Relaxed crystal structures

FrDy2AlO5 (P-6m2), relaxed in r2SCAN:
{"group": "P-6m2", "cell": {"a": 3.469, "c": 12.903}, "sites": [["Fr", "1a", 0, 0, 0], ["Dy", "2h", "1/3", "2/3", 0.273], ["Al", "1b", 0, 0, 0.5], ["O", "1f", "2/3", "1/3", 0.5], ["O", "2g", 0, 0, 0.3565], ["O", "2i", "2/3", "1/3", 0.1842]]}

FrDy2AlO5 (I4/mcm), relaxed in r2SCAN:
{"group": "I4/mcm", "cell": {"a": 6.707, "c": 11.189}, "sites": [["Fr", "4a", 0, 0, 0.25], ["Al", "4b", 0, 0.5, 0.25], ["Dy", "8h", 0.1827, 0.6827, 0], ["O", "4c", 0, 0, 0], ["O", "16l", 0.371, 0.871, 0.1302]]}

KDy2AlO5 (I4/mcm), relaxed in r2SCAN:
{"group": "I4/mcm", "cell": {"a": 6.506, "c": 10.83}, "sites": [["K", "4a", 0, 0, 0.25], ["Al", "4b", 0, 0.5, 0.25], ["Dy", "8h", 0.1807, 0.6807, 0], ["O", "4c", 0, 0, 0], ["O", "16l", 0.3638, 0.8638, 0.1351]]}

FrDy2AlO5 (R-3c), relaxed in r2SCAN:
{"group": "R-3c", "cell": {"a": 5.714, "c": 58.247}, "sites": [["Fr", "12c", 0, 0, 0.3371], ["Dy", "12c", 0, 0, 0.2773], ["Dy", "12c", 0, 0, 0.5998], ["Al", "12c", 0, 0, 0.0316], ["O", "6b", 0, 0, 0], ["O", "18e", 0.2943, 0, 0.25], ["O", "36f", 0.378, 0.3532, 0.2918]]}

FrDy2AlO5 (R32), relaxed in r2SCAN:
{"group": "R32", "cell": {"a": 5.775, "c": 116.745}, "sites": [["Fr", "6c", 0, 0, 0.1107], ["Fr", "6c", 0, 0, 0.1412], ["Fr", "6c", 0, 0, 0.7693], ["Fr", "6c", 0, 0, 0.4848], ["Dy", "6c", 0, 0, 0.0139], ["Dy", "6c", 0, 0, 0.0497], ["Dy", "6c", 0, 0, 0.0772], ["Dy", "6c", 0, 0, 0.6743], ["Dy", "6c", 0, 0, 0.7023], ["Dy", "6c", 0, 0, 0.739], ["Dy", "6c", 0, 0, 0.3622], ["Dy", "6c", 0, 0, 0.3904], ["Al", "6c", 0, 0, 0.423], ["Al", "6c", 0, 0, 0.454], ["Al", "6c", 0, 0, 0.7979], ["Al", "6c", 0, 0, 0.8283], ["O", "6c", 0, 0, 0.4386], ["O", "6c", 0, 0, 0.8131], ["O", "9d", 0.7072, 0, 0], ["O", "18f", 0.9566, 0.3302, 0.0216], ["O", "18f", 0.0452, 0.6665, 0.0429], ["O", "18f", 0.3037, 0.0204, 0.0637], ["O", "18f", 0.3417, 0.3761, 0.0846], ["O", "18f", 0.4992, -0.0013, 0.1261], ["O", "9e", 0.5, 0, 0.5]]}

FrDy2AlO5 (Pnma), relaxed in r2SCAN:
{"group": "Pnma", "cell": {"a": 6.044, "b": 12.115, "c": 7.939}, "sites": [["Fr", "4c", 0.492, 0.25, 0.6226], ["Dy", "8d", 0.2614, 0.0161, 0.095], ["Al", "4c", 0.5262, 0.25, 0.1344], ["O", "4c", 0.2472, 0.25, 0.2155], ["O", "8d", 0.5386, 0.1293, 0.0069], ["O", "8d", 0.588, 0.0119, 0.6596]]}

FrDy2AlO5 (P2), relaxed in r2SCAN:
{"group": "P2", "cell": {"a": 8.206, "b": 5.829, "c": 23.856, "beta": 87.53}, "sites": [["Fr", "2e", 0.6396, 0.27, 0.3252], ["Fr", "2e", 0.9075, 0.7627, 0.3146], ["Fr", "2e", 0.3718, 0.2636, 0.4425], ["Fr", "2e", 0.1291, 0.7626, 0.4394], ["Dy", "2e", 0.115, 0.0393, 0.0536], ["Dy", "2e", 0.6054, 0.0458, 0.0575], ["Dy", "2e", 0.3934, 0.5419, 0.07], ["Dy", "2e", 0.8946, 0.5445, 0.0702], ["Dy", "2e", 0.6107, 0.5381, 0.1802], ["Dy", "2e", 0.1201, 0.5376, 0.1809], ["Dy", "2e", 0.9137, 0.0519, 0.1912], ["Dy", "2e", 0.4001, 0.0298, 0.2023], ["Al", "2e", 0.1512, 0.2757, 0.3164], ["Al", "2e", 0.3925, 0.7673, 0.3183], ["Al", "2e", 0.8844, 0.2613, 0.4384], ["Al", "2e", 0.6333, 0.7636, 0.439], ["O", "1a", 0, 0.3332, 0], ["O", "1c", 0.5, 0.7557, 0], ["O", "1b", 0, 0.2671, 0.5], ["O", "1d", 0.5, 0.7551, 0.5], ["O", "2e", 0.8536, 0.8989, 0.0377], ["O", "2e", 0.3566, 0.1919, 0.0351], ["O", "2e", 0.6474, 0.4037, 0.0877], ["O", "2e", 0.1472, 0.6844, 0.0877], ["O", "2e", 0.493, 0.8337, 0.1279], ["O", "2e", 0.0041, 0.2538, 0.1231], ["O", "2e", 0.3605, 0.3783, 0.1629], ["O", "2e", 0.8594, 0.6871, 0.1661], ["O", "2e", 0.1533, 0.8831, 0.2054], ["O", "2e", 0.6627, 0.1883, 0.2078], ["O", "2e", 0.0333, 0.3022, 0.2548], ["O", "2e", 0.5134, 0.7393, 0.255], ["O", "2e", 0.2956, 0.0439, 0.3105], ["O", "2e", 0.2558, 0.5363, 0.3265], ["O", "2e", 0.0171, 0.244, 0.3773], ["O", "2e", 0.5149, 0.7727, 0.3783], ["O", "2e", 0.7576, 0.0136, 0.441], ["O", "2e", 0.7625, 0.5158, 0.4377]]}

FrDy2AlO5 (P212121), relaxed in r2SCAN:
{"group": "P2_12_12_1", "cell": {"a": 12.915, "b": 5.874, "c": 7.014}, "sites": [["Fr", "4a", 0.9008, 0.2216, 0.1824], ["Dy", "4a", 0.292, 0.2993, 0.3526], ["Dy", "4a", 0.0881, 0.2135, 0.6301], ["Al", "4a", 0.6395, 0.3329, 0.9462], ["O", "4a", 0.5935, 0.0959, 0.0836], ["O", "4a", 0.5726, 0.548, 0.0982], ["O", "4a", 0.7635, 0.4681, 0.9164], ["O", "4a", 0.7884, 0.9602, 0.8963], ["O", "4a", 0.6178, 0.2746, 0.7006]]}

RbDy2AlO5 (R32), relaxed in r2SCAN:
{"group": "R32", "cell": {"a": 5.689, "c": 115.988}, "sites": [["Rb", "6c", 0, 0, 0.1117], ["Rb", "6c", 0, 0, 0.1419], ["Rb", "6c", 0, 0, 0.7712], ["Rb", "6c", 0, 0, 0.4849], ["Dy", "6c", 0, 0, 0.0142], ["Dy", "6c", 0, 0, 0.0513], ["Dy", "6c", 0, 0, 0.0791], ["Dy", "6c", 0, 0, 0.6746], ["Dy", "6c", 0, 0, 0.703], ["Dy", "6c", 0, 0, 0.7411], ["Dy", "6c", 0, 0, 0.3631], ["Dy", "6c", 0, 0, 0.3916], ["Al", "6c", 0, 0, 0.4248], ["Al", "6c", 0, 0, 0.4552], ["Al", "6c", 0, 0, 0.7985], ["Al", "6c", 0, 0, 0.8285], ["O", "6c", 0, 0, 0.4401], ["O", "6c", 0, 0, 0.8135], ["O", "9d", 0.7066, 0, 0], ["O", "18f", 0.958, 0.3312, 0.022], ["O", "18f", 0.0434, 0.6666, 0.0439], ["O", "18f", 0.3024, 0.0158, 0.0655], ["O", "18f", 0.3492, 0.3729, 0.0869], ["O", "18f", 0.5578, -0.0004, 0.1269], ["O", "9e", 0.4402, 0, 0.5]]}

RbDy2AlO5 (P2), relaxed in r2SCAN:
{"group": "P2", "cell": {"a": 8.135, "b": 5.748, "c": 23.497, "beta": 87.04}, "sites": [["Rb", "2e", 0.6324, 0.2731, 0.3324], ["Rb", "2e", 0.9098, 0.7527, 0.3245], ["Rb", "2e", 0.3683, 0.27, 0.4432], ["Rb", "2e", 0.1332, 0.7684, 0.4447], ["Dy", "2e", 0.1121, 0.036, 0.0553], ["Dy", "2e", 0.604, 0.0381, 0.0585], ["Dy", "2e", 0.3918, 0.5363, 0.0724], ["Dy", "2e", 0.8919, 0.5396, 0.0723], ["Dy", "2e", 0.6067, 0.5313, 0.185], ["Dy", "2e", 0.1151, 0.5381, 0.1851], ["Dy", "2e", 0.9062, 0.0506, 0.1983], ["Dy", "2e", 0.3949, 0.0281, 0.2086], ["Al", "2e", 0.1478, 0.2774, 0.3215], ["Al", "2e", 0.3843, 0.7702, 0.3237], ["Al", "2e", 0.8823, 0.2599, 0.4397], ["Al", "2e", 0.6335, 0.7619, 0.4406], ["O", "1a", 0, 0.3322, 0], ["O", "1c", 0.5, 0.7458, 0], ["O", "1b", 0, 0.2818, 0.5], ["O", "1d", 0.5, 0.7003, 0.5], ["O", "2e", 0.8529, 0.8925, 0.0374], ["O", "2e", 0.3555, 0.1875, 0.0354], ["O", "2e", 0.6454, 0.394, 0.0913], ["O", "2e", 0.1446, 0.682, 0.0911], ["O", "2e", 0.4904, 0.8317, 0.1315], ["O", "2e", -0.0024, 0.2456, 0.1271], ["O", "2e", 0.356, 0.3714, 0.1658], ["O", "2e", 0.8547, 0.6874, 0.1695], ["O", "2e", 0.143, 0.8802, 0.2161], ["O", "2e", 0.6547, 0.1857, 0.22], ["O", "2e", 0.0281, 0.3145, 0.2604], ["O", "2e", 0.5002, 0.7189, 0.2596], ["O", "2e", 0.307, 0.062, 0.3131], ["O", "2e", 0.237, 0.5495, 0.3397], ["O", "2e", 0.0125, 0.195, 0.3795], ["O", "2e", 0.5157, 0.7848, 0.3806], ["O", "2e", 0.7395, 0.028, 0.4504], ["O", "2e", 0.7778, 0.5294, 0.4323]]}

FrDy2AlO5 (P21/c), relaxed in r2SCAN:
{"group": "P2_1/c", "cell": {"a": 16.586, "b": 5.552, "c": 17.623, "beta": 129.05}, "sites": [["Fr", "4e", 0.0298, 0.002, 0.1931], ["Fr", "4e", 0.1242, 0.5152, 0.0138], ["Dy", "4e", 0.3007, 0.01, 0.2175], ["Dy", "4e", 0.3661, 0.0277, 0.4477], ["Dy", "4e", 0.4389, 0.0218, 0.6745], ["Dy", "4e", 0.4434, 0.5199, 0.3772], ["Al", "4e", 0.2086, 0.5074, 0.2904], ["Al", "4e", 0.2835, 0.5211, 0.5094], ["O", "4e", 0.0927, 0.5102, 0.1728], ["O", "4e", 0.1957, 0.0297, 0.882], ["O", "4e", 0.2247, 0.0328, 0.0642], ["O", "4e", 0.2918, 0.739, 0.8171], ["O", "4e", 0.2962, 0.2278, 0.8139], ["O", "4e", 0.3276, 0.6744, 0.0318], ["O", "4e", 0.3911, 0.1812, 0.059], ["O", "4e", 0.4153, 0.7456, 0.2552], ["O", "4e", 0.4344, 0.24, 0.2743], ["O", "4e", 0.492, 0.7395, 0.0047]]}

RbDy2AlO5 (P21/c), relaxed in r2SCAN:
{"group": "P2_1/c", "cell": {"a": 16.121, "b": 5.513, "c": 17.554, "beta": 130.15}, "sites": [["Rb", "4e", 0.0178, -0.002, 0.1766], ["Rb", "4e", 0.1232, 0.5176, 0.0162], ["Dy", "4e", 0.2895, 0.0119, 0.2102], ["Dy", "4e", 0.3591, 0.0295, 0.4438], ["Dy", "4e", 0.4369, 0.0205, 0.6729], ["Dy", "4e", 0.4402, 0.5213, 0.3753], ["Al", "4e", 0.1952, 0.5077, 0.2814], ["Al", "4e", 0.2726, 0.5213, 0.5032], ["O", "4e", 0.077, 0.5091, 0.1596], ["O", "4e", 0.183, 0.0327, 0.8735], ["O", "4e", 0.2072, 0.0345, 0.0532], ["O", "4e", 0.2816, 0.7356, 0.8111], ["O", "4e", 0.2878, 0.2269, 0.8085], ["O", "4e", 0.3167, 0.671, 0.0265], ["O", "4e", 0.3867, 0.1781, 0.0573], ["O", "4e", 0.4097, 0.7469, 0.2515], ["O", "4e", 0.4303, 0.2412, 0.2713], ["O", "4e", 0.4911, 0.7391, 0.0048]]}

FrDy2AlO5 (R32), relaxed in r2SCAN+rVV10:
{"group": "R32", "cell": {"a": 5.76, "c": 116.165}, "sites": [["Fr", "6c", 0, 0, 0.1106], ["Fr", "6c", 0, 0, 0.1412], ["Fr", "6c", 0, 0, 0.7693], ["Fr", "6c", 0, 0, 0.4847], ["Dy", "6c", 0, 0, 0.014], ["Dy", "6c", 0, 0, 0.0496], ["Dy", "6c", 0, 0, 0.0771], ["Dy", "6c", 0, 0, 0.6743], ["Dy", "6c", 0, 0, 0.7024], ["Dy", "6c", 0, 0, 0.739], ["Dy", "6c", 0, 0, 0.3622], ["Dy", "6c", 0, 0, 0.3904], ["Al", "6c", 0, 0, 0.4229], ["Al", "6c", 0, 0, 0.454], ["Al", "6c", 0, 0, 0.7979], ["Al", "6c", 0, 0, 0.8283], ["O", "6c", 0, 0, 0.4386], ["O", "6c", 0, 0, 0.813], ["O", "9d", 0.7073, 0, 0], ["O", "18f", 0.956, 0.3297, 0.0216], ["O", "18f", 0.0458, 0.6664, 0.0428], ["O", "18f", 0.3036, 0.021, 0.0637], ["O", "18f", 0.3427, 0.3762, 0.0845], ["O", "18f", 0.4992, -0.0014, 0.1261], ["O", "9e", 0.5, 0, 0.5]]}

FrDy2AlO5 (P21/c), relaxed in r2SCAN+rVV10:
{"group": "P2_1/c", "cell": {"a": 16.491, "b": 5.535, "c": 17.576, "beta": 129.41}, "sites": [["Fr", "4e", 0.0292, 0.002, 0.1927], ["Fr", "4e", 0.1249, 0.517, 0.0152], ["Dy", "4e", 0.2986, 0.0102, 0.2157], ["Dy", "4e", 0.3649, 0.0286, 0.4467], ["Dy", "4e", 0.4385, 0.0219, 0.674], ["Dy", "4e", 0.4429, 0.5202, 0.3767], ["Al", "4e", 0.2066, 0.5071, 0.2885], ["Al", "4e", 0.2821, 0.5206, 0.508], ["O", "4e", 0.0898, 0.5103, 0.1699], ["O", "4e", 0.1939, 0.0339, 0.88], ["O", "4e", 0.222, 0.0339, 0.0617], ["O", "4e", 0.2901, 0.7383, 0.8157], ["O", "4e", 0.2949, 0.2278, 0.8123], ["O", "4e", 0.3258, 0.674, 0.0302], ["O", "4e", 0.3911, 0.1807, 0.0589], ["O", "4e", 0.414, 0.7456, 0.254], ["O", "4e", 0.4338, 0.2399, 0.2737], ["O", "4e", 0.4917, 0.7394, 0.0047]]}
